Relaxed structures from a DFT study of H2O adsorbed on bare Cu2O(111)

They can include metastable forms and reference structures, such as a clean host or a free molecule. Learned potentials proposed many of the starting structures, and made any amorphous part.

A slab (64 Cu, 2 H and 33 O atoms), relaxed in r2SCAN+rVV10 with the first 48 atoms held:
99
Lattice="11.9648 0 0 -5.9824 10.3618 0 0 0 26" pbc="T T F"
O 3.5 1.739 5
O 9.482 1.739 5
O 0.509 6.92 5
O 6.491 6.92 5
Cu -1.04 2.603 5.627
Cu 4.942 2.603 5.627
Cu -4.031 7.784 5.627
Cu 1.951 7.784 5.627
Cu 3.378 0.077 5.687
Cu 9.361 0.077 5.687
Cu 2.124 2.662 5.716
Cu 8.107 2.662 5.716
Cu 0.387 5.258 5.687
Cu 6.369 5.258 5.687
Cu -0.867 7.843 5.716
Cu 5.116 7.843 5.716
O 0.505 3.472 6.111
O 6.487 3.472 6.111
O -2.486 8.653 6.111
O 3.496 8.653 6.111
Cu -2.011 4.684 6.224
Cu 3.971 4.684 6.224
Cu -5.002 9.865 6.224
Cu 0.98 9.865 6.224
O -0.15 0.395 7.472
O 5.833 0.395 7.472
O -3.141 5.576 7.472
O 2.841 5.576 7.472
Cu 0.05 3.676 7.914
Cu 6.032 3.676 7.914
Cu -2.941 8.857 7.914
Cu 3.041 8.857 7.914
Cu 1.334 1.229 8.211
Cu 4.325 1.218 8.158
Cu 7.316 1.229 8.211
Cu 10.307 1.218 8.158
Cu -1.658 6.41 8.211
Cu 1.334 6.399 8.158
Cu 4.325 6.41 8.211
Cu 7.316 6.399 8.158
Cu 2.772 3.872 8.253
Cu 8.754 3.872 8.253
Cu -0.219 9.053 8.253
Cu 5.763 9.053 8.253
O 2.842 2.11 8.836
O 8.824 2.11 8.836
O -0.149 7.291 8.836
O 5.833 7.291 8.836
O -0.286 3.936 9.726
O 2.75 8.924 9.748
O -3.339 9.106 9.714
O 5.822 3.693 9.761
Cu 1.319 4.684 10.3
Cu 7.265 4.721 10.319
Cu 4.22 9.928 10.288
Cu 5.792 1.971 10.447
Cu -0.311 2.235 10.448
Cu -1.767 4.825 10.389
Cu 2.84 7.189 10.39
Cu -3.308 7.406 10.442
Cu -1.796 9.855 10.413
Cu -4.799 10.025 10.392
Cu 4.339 4.533 10.465
Cu 1.26 9.749 10.465
Cu 8.769 1.864 10.66
Cu 2.642 2.173 10.655
Cu 5.783 7.03 10.668
Cu -0.363 7.324 10.664
O 2.864 5.458 11.044
O 5.735 0.238 11.116
O 11.636 0.503 11.055
O -3.268 5.676 11.059
O 8.813 1.56 12.492
O 2.454 2.293 12.484
Cu 8.432 4.549 12.549
O 5.791 6.708 12.507
O -0.584 7.402 12.504
Cu 5.375 9.653 12.479
Cu 1.773 5.593 12.58
Cu 4.201 2.859 12.739
Cu 2.41 0.463 12.775
Cu -2.123 8.371 12.802
Cu 5.337 0.337 12.911
Cu 10.107 2.815 12.888
Cu 0.911 3.239 12.851
Cu 4.229 7.601 12.944
Cu 1.14 7.938 12.891
Cu 7.082 7.981 12.878
Cu 2.88 10.111 12.869
Cu 7.279 2.471 12.958
Cu 5.927 4.919 12.954
Cu -0.603 5.61 12.95
O -3.629 9.146 13.441
O 2.747 8.435 13.535
O 5.771 3.23 13.617
O -0.608 3.92 13.564
O 5.224 0.748 14.8
H 5.335 1.726 14.782
H 4.346 0.561 15.158

A slab (64 Cu, 2 H and 33 O atoms), relaxed in r2SCAN+rVV10 with the first 48 atoms held:
99
Lattice="11.9648 0 0 -5.9824 10.3618 0 0 0 26" pbc="T T F"
O 3.5 1.739 5
O 9.482 1.739 5
O 0.509 6.92 5
O 6.491 6.92 5
Cu -1.04 2.603 5.627
Cu 4.942 2.603 5.627
Cu -4.031 7.784 5.627
Cu 1.951 7.784 5.627
Cu 3.378 0.077 5.687
Cu 9.361 0.077 5.687
Cu 2.124 2.662 5.716
Cu 8.107 2.662 5.716
Cu 0.387 5.258 5.687
Cu 6.369 5.258 5.687
Cu -0.867 7.843 5.716
Cu 5.116 7.843 5.716
O 0.505 3.472 6.111
O 6.487 3.472 6.111
O -2.486 8.653 6.111
O 3.496 8.653 6.111
Cu -2.011 4.684 6.224
Cu 3.971 4.684 6.224
Cu -5.002 9.865 6.224
Cu 0.98 9.865 6.224
O -0.15 0.395 7.472
O 5.833 0.395 7.472
O -3.141 5.576 7.472
O 2.841 5.576 7.472
Cu 0.05 3.676 7.914
Cu 6.032 3.676 7.914
Cu -2.941 8.857 7.914
Cu 3.041 8.857 7.914
Cu 1.334 1.229 8.211
Cu 4.325 1.218 8.158
Cu 7.316 1.229 8.211
Cu 10.307 1.218 8.158
Cu -1.658 6.41 8.211
Cu 1.334 6.399 8.158
Cu 4.325 6.41 8.211
Cu 7.316 6.399 8.158
Cu 2.772 3.872 8.253
Cu 8.754 3.872 8.253
Cu -0.219 9.053 8.253
Cu 5.763 9.053 8.253
O 2.842 2.11 8.836
O 8.824 2.11 8.836
O -0.149 7.291 8.836
O 5.833 7.291 8.836
O 5.75 3.729 9.748
O -0.182 3.916 9.743
O -3.296 8.869 9.735
O 2.773 9.102 9.738
Cu 4.293 4.733 10.298
Cu -4.718 9.912 10.307
Cu 1.188 9.875 10.32
Cu 5.692 1.998 10.406
Cu -0.167 2.2 10.443
Cu 1.317 4.808 10.38
Cu 2.836 7.39 10.436
Cu -1.809 9.707 10.449
Cu 4.283 9.972 10.37
Cu 7.247 4.545 10.477
Cu -1.712 4.679 10.457
Cu -3.259 7.158 10.453
Cu 2.74 1.864 10.667
Cu 8.908 2.082 10.668
Cu 5.795 7.01 10.661
Cu -0.061 7.333 10.662
O -0.197 0.46 11.043
O 2.838 5.653 11.031
O 5.628 0.276 11.079
O 8.714 5.442 11.172
O 2.63 1.546 12.502
O 9.034 2.041 12.51
Cu 3.081 4.448 12.469
O 5.719 6.631 12.485
O 0.064 7.397 12.497
Cu 6.031 9.599 12.467
Cu 6.689 0.225 12.65
Cu -1.383 3.019 12.743
Cu 0.135 5.56 12.741
Cu -1.681 7.949 12.786
Cu 7.315 2.607 12.882
Cu 1.341 2.794 12.931
Cu 5.613 4.827 12.873
Cu -2.712 5.383 12.932
Cu 4.408 7.853 12.909
Cu 1.623 8.289 12.901
Cu -3.435 10.097 12.885
Cu 9.084 0.253 12.96
Cu 4.209 2.389 12.954
Cu 7.238 7.571 12.956
O 5.728 3.151 13.542
O 0.027 3.904 13.5
O -3.257 8.421 13.55
O 3.155 8.937 13.607
H -1.281 4.746 14.702
O -2.161 5.182 14.778
H -2.023 6.038 15.204

A slab (64 Cu, 2 H and 33 O atoms), relaxed in r2SCAN+rVV10 with the first 48 atoms held:
99
Lattice="11.9648 0 0 -5.9824 10.3618 0 0 0 26" pbc="T T F"
O 3.5 1.739 5
O 9.482 1.739 5
O 0.509 6.92 5
O 6.491 6.92 5
Cu -1.04 2.603 5.627
Cu 4.942 2.603 5.627
Cu -4.031 7.784 5.627
Cu 1.951 7.784 5.627
Cu 3.378 0.077 5.687
Cu 9.361 0.077 5.687
Cu 2.124 2.662 5.716
Cu 8.107 2.662 5.716
Cu 0.387 5.258 5.687
Cu 6.369 5.258 5.687
Cu -0.867 7.843 5.716
Cu 5.116 7.843 5.716
O 0.505 3.472 6.111
O 6.487 3.472 6.111
O -2.486 8.653 6.111
O 3.496 8.653 6.111
Cu -2.011 4.684 6.224
Cu 3.971 4.684 6.224
Cu -5.002 9.865 6.224
Cu 0.98 9.865 6.224
O -0.15 0.395 7.472
O 5.833 0.395 7.472
O -3.141 5.576 7.472
O 2.841 5.576 7.472
Cu 0.05 3.676 7.914
Cu 6.032 3.676 7.914
Cu -2.941 8.857 7.914
Cu 3.041 8.857 7.914
Cu 1.334 1.229 8.211
Cu 4.325 1.218 8.158
Cu 7.316 1.229 8.211
Cu 10.307 1.218 8.158
Cu -1.658 6.41 8.211
Cu 1.334 6.399 8.158
Cu 4.325 6.41 8.211
Cu 7.316 6.399 8.158
Cu 2.772 3.872 8.253
Cu 8.754 3.872 8.253
Cu -0.219 9.053 8.253
Cu 5.763 9.053 8.253
O 2.842 2.11 8.836
O 8.824 2.11 8.836
O -0.149 7.291 8.836
O 5.833 7.291 8.836
O -0.222 3.75 9.743
O 5.777 3.88 9.743
O -3.242 8.939 9.746
O 2.694 9.022 9.722
Cu 1.278 4.7 10.291
Cu -4.76 9.835 10.315
Cu -1.748 9.884 10.308
Cu -0.258 2.023 10.411
Cu 5.764 2.165 10.448
Cu 4.288 4.76 10.395
Cu -3.181 7.222 10.444
Cu 2.739 7.313 10.429
Cu 1.236 9.966 10.357
Cu -1.703 4.587 10.463
Cu 7.292 4.69 10.455
Cu 4.205 9.817 10.45
Cu 2.951 1.888 10.678
Cu 8.758 2.007 10.665
Cu -0.195 6.98 10.663
Cu 5.764 7.293 10.663
O 5.695 0.422 11.035
O 2.759 5.577 11.033
O 11.702 0.303 11.085
O -3.147 5.508 11.158
Cu 2.569 4.31 12.418
Cu -0.335 9.467 12.388
O 3.134 1.491 12.508
O 8.674 1.904 12.499
O -0.167 6.502 12.476
O 5.71 7.324 12.502
Cu 7.142 2.907 12.719
Cu 5.655 5.484 12.73
Cu -5.356 10.247 12.706
Cu 8.505 0.083 12.771
Cu 10.386 2.528 12.815
Cu 4.073 8.135 12.754
Cu 4.41 2.755 12.929
Cu 0.057 4.704 12.871
Cu 8.422 5.323 12.944
Cu 1.194 7.684 12.865
Cu 1.526 2.247 13.002
Cu -1.624 7.509 13.004
Cu 7.379 7.936 12.985
Cu -2.917 10.078 13.029
O 2.513 8.761 13.415
O 0.006 3.023 13.54
O 5.757 3.828 13.491
O -3.008 8.409 13.733
H 7.046 4.584 14.694
O 7.931 5.01 14.788
H 7.813 5.823 15.295

A slab (64 Cu, 2 H and 33 O atoms), relaxed in r2SCAN+rVV10 with the first 48 atoms held:
99
Lattice="11.9648 0 0 -5.9824 10.3618 0 0 0 26" pbc="T T F"
O 3.5 1.739 5
O 9.482 1.739 5
O 0.509 6.92 5
O 6.491 6.92 5
Cu -1.04 2.603 5.627
Cu 4.942 2.603 5.627
Cu -4.031 7.784 5.627
Cu 1.951 7.784 5.627
Cu 3.378 0.077 5.687
Cu 9.361 0.077 5.687
Cu 2.124 2.662 5.716
Cu 8.107 2.662 5.716
Cu 0.387 5.258 5.687
Cu 6.369 5.258 5.687
Cu -0.867 7.843 5.716
Cu 5.116 7.843 5.716
O 0.505 3.472 6.111
O 6.487 3.472 6.111
O -2.486 8.653 6.111
O 3.496 8.653 6.111
Cu -2.011 4.684 6.224
Cu 3.971 4.684 6.224
Cu -5.002 9.865 6.224
Cu 0.98 9.865 6.224
O -0.15 0.395 7.472
O 5.833 0.395 7.472
O -3.141 5.576 7.472
O 2.841 5.576 7.472
Cu 0.05 3.676 7.914
Cu 6.032 3.676 7.914
Cu -2.941 8.857 7.914
Cu 3.041 8.857 7.914
Cu 1.334 1.229 8.211
Cu 4.325 1.218 8.158
Cu 7.316 1.229 8.211
Cu 10.307 1.218 8.158
Cu -1.658 6.41 8.211
Cu 1.334 6.399 8.158
Cu 4.325 6.41 8.211
Cu 7.316 6.399 8.158
Cu 2.772 3.872 8.253
Cu 8.754 3.872 8.253
Cu -0.219 9.053 8.253
Cu 5.763 9.053 8.253
O 2.842 2.11 8.836
O 8.824 2.11 8.836
O -0.149 7.291 8.836
O 5.833 7.291 8.836
O -0.362 3.882 9.718
O 2.772 8.949 9.749
O -3.351 9.152 9.705
O 5.788 3.802 9.751
Cu 1.235 4.66 10.267
Cu 7.267 4.793 10.301
Cu -1.738 9.88 10.276
Cu 5.806 2.058 10.371
Cu 4.281 4.62 10.435
Cu -1.807 4.824 10.396
Cu 2.814 7.205 10.38
Cu 1.288 9.816 10.438
Cu -4.832 9.998 10.438
Cu -0.378 2.193 10.477
Cu -3.341 7.462 10.451
Cu 4.212 9.889 10.451
Cu 8.661 2.007 10.661
Cu 2.545 2.234 10.659
Cu 5.731 7.15 10.658
Cu -0.382 7.453 10.667
O 5.762 0.328 11.024
O 2.756 5.463 11.014
O -3.263 5.738 11.079
O 11.626 0.478 11.173
Cu 4.561 0.756 12.422
Cu 1.571 5.882 12.425
O 8.491 1.922 12.499
O 2.163 2.502 12.469
O 5.659 7.005 12.492
O -0.691 7.72 12.491
Cu 8.087 4.863 12.645
Cu 8.571 0.094 12.733
Cu 4.035 7.869 12.732
Cu 0.65 3.494 12.85
Cu 7.008 8.241 12.789
Cu 11.284 0.054 12.933
Cu 2.214 0.716 12.941
Cu 3.874 3.026 12.911
Cu 9.841 3.127 12.875
Cu 5.645 5.213 12.906
Cu -0.762 5.931 12.941
Cu 1.034 8.212 12.927
Cu -2.222 8.697 12.863
Cu 6.919 2.772 12.955
O -0.857 4.233 13.526
O 2.655 8.793 13.492
O -3.759 9.38 13.535
O 5.44 3.563 13.612
H 4.01 9.509 14.69
O 4.827 10.054 14.776
H 5.491 9.511 15.22

A slab (64 Cu, 2 H and 33 O atoms), relaxed in r2SCAN+rVV10 with the first 48 atoms held:
99
Lattice="11.9648 0 0 -5.9824 10.3618 0 0 0 26" pbc="T T F"
O 3.5 1.739 5
O 9.482 1.739 5
O 0.509 6.92 5
O 6.491 6.92 5
Cu -1.04 2.603 5.627
Cu 4.942 2.603 5.627
Cu -4.031 7.784 5.627
Cu 1.951 7.784 5.627
Cu 3.378 0.077 5.687
Cu 9.361 0.077 5.687
Cu 2.124 2.662 5.716
Cu 8.107 2.662 5.716
Cu 0.387 5.258 5.687
Cu 6.369 5.258 5.687
Cu -0.867 7.843 5.716
Cu 5.116 7.843 5.716
O 0.505 3.472 6.111
O 6.487 3.472 6.111
O -2.486 8.653 6.111
O 3.496 8.653 6.111
Cu -2.011 4.684 6.224
Cu 3.971 4.684 6.224
Cu -5.002 9.865 6.224
Cu 0.98 9.865 6.224
O -0.15 0.395 7.472
O 5.833 0.395 7.472
O -3.141 5.576 7.472
O 2.841 5.576 7.472
Cu 0.05 3.676 7.914
Cu 6.032 3.676 7.914
Cu -2.941 8.857 7.914
Cu 3.041 8.857 7.914
Cu 1.334 1.229 8.211
Cu 4.325 1.218 8.158
Cu 7.316 1.229 8.211
Cu 10.307 1.218 8.158
Cu -1.658 6.41 8.211
Cu 1.334 6.399 8.158
Cu 4.325 6.41 8.211
Cu 7.316 6.399 8.158
Cu 2.772 3.872 8.253
Cu 8.754 3.872 8.253
Cu -0.219 9.053 8.253
Cu 5.763 9.053 8.253
O 2.842 2.11 8.836
O 8.824 2.11 8.836
O -0.149 7.291 8.836
O 5.833 7.291 8.836
O -0.358 3.87 9.72
O 2.774 8.958 9.749
O -3.358 9.148 9.703
O 5.782 3.814 9.75
Cu 1.234 4.663 10.264
Cu 7.268 4.795 10.3
Cu -1.744 9.875 10.273
Cu 5.798 2.068 10.363
Cu 4.274 4.633 10.435
Cu -1.803 4.813 10.396
Cu 2.81 7.216 10.384
Cu -3.34 7.456 10.448
Cu 1.284 9.822 10.427
Cu -4.836 9.993 10.446
Cu -0.378 2.182 10.481
Cu 4.214 9.893 10.462
Cu 8.646 2.022 10.66
Cu 2.543 2.243 10.658
Cu 5.733 7.168 10.66
Cu -0.381 7.442 10.667
O 5.755 0.334 11.011
O 2.749 5.475 11.018
O -3.256 5.732 11.078
O 11.629 0.474 11.196
Cu 4.552 0.792 12.397
Cu 1.554 5.872 12.428
O 8.447 1.953 12.495
O 2.146 2.528 12.464
O 5.654 7.042 12.496
O -0.691 7.7 12.49
Cu 8.53 0.116 12.691
Cu 8.057 4.901 12.654
Cu 4.036 7.907 12.741
Cu 7.002 8.275 12.801
Cu -2.209 8.703 12.838
Cu 2.211 0.741 12.928
Cu 3.853 3.056 12.916
Cu 9.808 3.142 12.879
Cu 0.626 3.497 12.864
Cu 5.624 5.255 12.923
Cu 1.027 8.211 12.921
Cu 11.241 0.083 12.958
Cu 6.878 2.809 12.951
Cu -0.774 5.916 12.957
O 2.638 8.822 13.48
O -3.736 9.405 13.502
O 5.41 3.605 13.624
O -0.882 4.222 13.557
H 3.84 9.613 14.646
O 4.694 10.096 14.781
H 10.481 0.519 15.307

A slab (64 Cu and 32 O atoms), relaxed in r2SCAN+rVV10 with the first 48 atoms held:
96
Lattice="11.9648 0 0 -5.9824 10.3618 0 0 0 26" pbc="T T F"
O 3.5 1.739 5
O 9.482 1.739 5
O 0.509 6.92 5
O 6.491 6.92 5
Cu -1.04 2.603 5.627
Cu 4.942 2.603 5.627
Cu -4.031 7.784 5.627
Cu 1.951 7.784 5.627
Cu 3.378 0.077 5.687
Cu 9.361 0.077 5.687
Cu 2.124 2.662 5.716
Cu 8.107 2.662 5.716
Cu 0.387 5.258 5.687
Cu 6.369 5.258 5.687
Cu -0.867 7.843 5.716
Cu 5.116 7.843 5.716
O 0.505 3.472 6.111
O 6.487 3.472 6.111
O -2.486 8.653 6.111
O 3.496 8.653 6.111
Cu -2.011 4.684 6.224
Cu 3.971 4.684 6.224
Cu -5.002 9.865 6.224
Cu 0.98 9.865 6.224
O -0.15 0.395 7.472
O 5.833 0.395 7.472
O -3.141 5.576 7.472
O 2.841 5.576 7.472
Cu 0.05 3.676 7.914
Cu 6.032 3.676 7.914
Cu -2.941 8.857 7.914
Cu 3.041 8.857 7.914
Cu 1.334 1.229 8.211
Cu 4.325 1.218 8.158
Cu 7.316 1.229 8.211
Cu 10.307 1.218 8.158
Cu -1.658 6.41 8.211
Cu 1.334 6.399 8.158
Cu 4.325 6.41 8.211
Cu 7.316 6.399 8.158
Cu 2.772 3.872 8.253
Cu 8.754 3.872 8.253
Cu -0.219 9.053 8.253
Cu 5.763 9.053 8.253
O 2.842 2.11 8.836
O 8.824 2.11 8.836
O -0.149 7.291 8.836
O 5.833 7.291 8.836
O -0.342 3.94 9.714
O -3.333 9.121 9.714
O 5.779 3.725 9.751
O 2.788 8.906 9.751
Cu 1.274 4.669 10.28
Cu 7.231 4.755 10.293
Cu -1.717 9.85 10.279
Cu 4.24 9.938 10.292
Cu 5.828 1.988 10.394
Cu -0.353 2.244 10.449
Cu -1.811 4.847 10.391
Cu 2.836 7.169 10.394
Cu -3.344 7.425 10.448
Cu -4.802 10.027 10.391
Cu 4.29 4.558 10.454
Cu 1.299 9.739 10.455
Cu 8.728 1.872 10.664
Cu 2.569 2.199 10.662
Cu 5.735 7.054 10.664
Cu -0.422 7.38 10.662
O 5.791 0.261 11.061
O 11.65 0.518 11.076
O 2.8 5.442 11.06
O 8.658 5.699 11.076
Cu 4.601 0.517 12.509
O 8.694 1.598 12.506
O 2.263 2.377 12.493
Cu 8.255 4.573 12.545
Cu 1.611 5.7 12.509
O 5.701 6.779 12.506
O -0.729 7.558 12.493
Cu 5.262 9.751 12.541
Cu 2.24 0.578 12.926
Cu 7.127 2.485 12.93
Cu 4.01 2.84 12.879
Cu 9.968 2.882 12.879
Cu 0.734 3.349 12.858
Cu 5.78 4.971 12.875
Cu -0.751 5.759 12.926
Cu 4.133 7.664 12.931
Cu 1.017 8.021 12.88
Cu 6.976 8.062 12.879
Cu -2.259 8.528 12.858
Cu 2.788 10.152 12.875
O 5.63 3.29 13.522
O -0.793 4.06 13.517
O 2.638 8.471 13.524
O -3.785 9.241 13.517
